Relaxed surfaces of Sc6Ti20WC26 (Imm2)

Miller indices refer to the conventional cell with roughly a = 13.2 Å, b = 9.3 Å, c = 9.3 Å. A slab's termination, or an adsorbate's site, needn't be the most stable one. Unless it was free, the lattice is the bulk crystal's, which may come from another functional.

A (100) slab (52 C, 12 Sc, 40 Ti and 2 W atoms, net moment 2 μB), relaxed in r2SCAN with the first 35 atoms held:
106
Lattice="9.3068 0 0 0 9.3249 0 0 0 25.9418" pbc="T T F"
C 3.165 0 11.903
C 6.139 0 11.903
Sc 1.611 1.62 11.903
Ti 4.651 1.561 11.903
Sc 7.692 1.605 11.903
C 3.141 3.15 11.903
C 6.188 3.161 11.903
C 9.285 3.186 11.903
Ti 1.578 4.662 11.903
Ti 4.645 4.662 11.903
W 7.747 4.662 11.903
C 9.285 6.138 11.903
C 3.141 6.175 11.903
C 6.188 6.164 11.903
Sc 1.611 7.705 11.903
Sc 7.692 7.72 11.903
Ti 4.651 7.764 11.903
C 4.657 4.662 14.039
Ti 3.112 0 14.105
Ti 6.195 0 14.106
C 1.58 1.588 14.144
C 4.654 1.556 14.097
C 7.725 1.587 14.144
Ti 0.002 3.115 14.117
Ti 3.108 3.116 14.091
Ti 6.197 3.109 14.097
C 1.551 4.662 14.097
C 7.755 4.662 14.082
Ti 0.002 6.21 14.117
Ti 3.108 6.209 14.091
Ti 6.197 6.216 14.097
C 1.58 7.737 14.144
C 7.725 7.738 14.144
C 4.654 7.769 14.097
Sc -0.001 0 14.192
C 9.306 0 7.384
Sc 4.653 4.662 7.412
C 3.118 0 7.54
C 6.185 0 7.539
C 3.045 3.05 7.513
C 6.263 3.056 7.521
C 9.304 3.127 7.546
C 9.304 6.198 7.546
C 3.045 6.275 7.513
C 6.263 6.269 7.521
Ti 4.649 1.526 7.641
Ti 1.563 1.564 7.588
Ti 7.743 1.565 7.589
Ti 1.525 4.662 7.639
Ti 1.563 7.761 7.588
Ti 4.649 7.799 7.641
Ti 7.743 7.759 7.589
Ti 7.78 4.662 7.654
Sc -0.001 0 9.606
Ti 3.109 0 9.746
Ti 6.195 0 9.739
C 1.575 1.585 9.662
C 4.652 1.566 9.708
C 7.727 1.583 9.659
Ti 0.005 3.11 9.729
Ti 3.123 3.129 9.705
Ti 6.178 3.124 9.7
C 1.561 4.662 9.705
C 4.655 4.662 9.719
C 7.745 4.662 9.73
Ti 0.005 6.215 9.729
Ti 3.123 6.195 9.705
Ti 6.178 6.201 9.7
C 1.575 7.74 9.662
C 7.727 7.742 9.659
C 4.652 7.759 9.708
Sc 4.652 4.662 16.232
C 3.102 0 16.3
C 6.209 0 16.289
C 9.303 0 16.35
Ti 1.54 1.585 16.251
Ti 4.672 1.594 16.253
Ti 7.75 1.556 16.279
C 0.004 3.105 16.291
C 3.076 3.087 16.284
C 6.223 3.077 16.29
Ti 1.572 4.662 16.282
Ti 7.739 4.662 16.282
C 0.004 6.22 16.291
C 3.076 6.238 16.284
C 6.223 6.248 16.29
Ti 1.54 7.739 16.251
Ti 4.672 7.731 16.253
Ti 7.75 7.769 16.279
W 3.095 0 18.255
Ti 6.214 0 18.348
Ti 0.006 0 18.386
Ti 9.305 3.109 18.352
Ti 9.305 6.216 18.352
C 4.616 1.444 18.498
C 1.539 1.476 18.475
C 7.806 1.501 18.475
Sc 3.012 3.019 18.549
C 1.459 4.662 18.495
C 7.846 4.662 18.483
Sc 3.012 6.306 18.549
C 1.539 7.849 18.475
C 7.806 7.824 18.475
C 4.616 7.881 18.498
Sc 6.3 3.016 18.552
Sc 6.3 6.308 18.552

A (011) slab (52 C, 12 Sc, 40 Ti and 2 W atoms, net moment 1.9 μB), relaxed in r2SCAN with the first 35 atoms held:
106
Lattice="9.3172 0 0 0.0027 9.3172 0 0 0 25.9537" pbc="T T F"
Ti 4.676 1.547 11.89
Sc 1.637 1.6 11.89
Sc 7.72 1.598 11.887
C 3.165 3.132 11.894
C 6.19 3.128 11.888
C 0.019 3.151 11.887
Ti 1.578 4.638 11.886
Ti 4.683 4.636 11.885
Ti 7.771 4.642 11.89
C 0.02 6.13 11.893
C 3.161 6.158 11.916
C 6.187 6.153 11.894
Sc 1.631 7.689 11.882
Ti 4.682 7.74 11.886
Sc 7.72 7.68 11.89
C 3.19 9.299 11.893
C 6.168 9.299 11.887
C 4.663 4.656 14.037
C 4.68 1.534 14.086
C 1.609 1.561 14.132
C 7.754 1.563 14.131
Ti 0.021 3.094 14.094
Ti 3.133 3.083 14.081
Ti 6.232 3.087 14.08
C 1.588 4.649 14.086
C 7.784 4.638 14.086
Ti 0.012 6.176 14.093
W 3.133 6.186 14.08
Ti 6.236 6.185 14.081
C 1.626 7.693 14.127
C 4.67 7.731 14.086
C 7.758 7.709 14.132
Ti 3.144 9.307 14.093
Ti 6.226 9.297 14.094
Sc 0.027 9.293 14.176
C 9.281 0.036 7.397
Sc 4.673 4.646 7.396
C 6.231 0.013 7.526
C 3.062 3.039 7.497
C 6.296 3.022 7.483
C 9.305 3.086 7.526
C 0.015 6.186 7.524
C 3.066 6.253 7.509
C 6.28 6.257 7.497
C 3.134 9.304 7.524
Ti 4.669 1.512 7.631
Ti 1.568 1.554 7.588
Ti 1.543 4.645 7.625
Ti 7.807 4.649 7.631
Ti 1.587 7.732 7.581
Ti 7.766 7.75 7.588
Ti 4.674 7.776 7.625
W 7.766 1.551 7.675
C 1.598 1.568 9.649
C 7.753 1.565 9.622
C 1.602 7.718 9.642
C 7.751 7.72 9.649
Sc 0.039 9.281 9.638
C 4.671 1.55 9.69
Ti 3.143 3.111 9.696
Ti 6.181 3.137 9.726
C 1.576 4.64 9.688
C 4.679 4.64 9.704
C 7.769 4.647 9.69
Ti 0.016 6.189 9.727
Ti 3.143 6.176 9.691
Ti 6.208 6.175 9.696
C 4.68 7.742 9.688
Ti 3.131 9.303 9.727
Ti 0.04 3.121 9.75
Ti 6.198 9.278 9.75
Sc 4.689 4.629 16.23
C 3.108 6.211 16.234
Ti 1.583 1.534 16.264
Ti 4.684 1.547 16.266
Ti 7.783 1.535 16.259
C 0.025 3.08 16.27
C 3.103 3.058 16.274
C 6.262 3.056 16.269
Ti 1.587 4.624 16.268
Ti 7.772 4.634 16.266
C 0.026 6.189 16.27
C 6.261 6.215 16.274
Ti 1.574 7.746 16.273
Ti 4.696 7.732 16.268
Ti 7.786 7.734 16.264
C 0.03 9.29 16.331
C 3.131 9.293 16.27
C 6.24 9.293 16.27
Ti 0.024 3.075 18.335
Ti 0.028 6.188 18.331
Ti 3.132 9.291 18.331
Ti 6.245 9.294 18.335
C 1.534 7.786 18.438
Ti 0.028 9.292 18.381
C 4.685 1.433 18.473
C 1.525 1.473 18.453
C 7.845 1.473 18.45
Sc 3.043 2.99 18.536
Sc 6.328 2.991 18.536
C 1.49 4.634 18.461
C 7.886 4.632 18.473
Sc 3.046 6.273 18.517
Sc 6.329 6.275 18.536
C 4.685 7.828 18.461
C 7.846 7.792 18.453
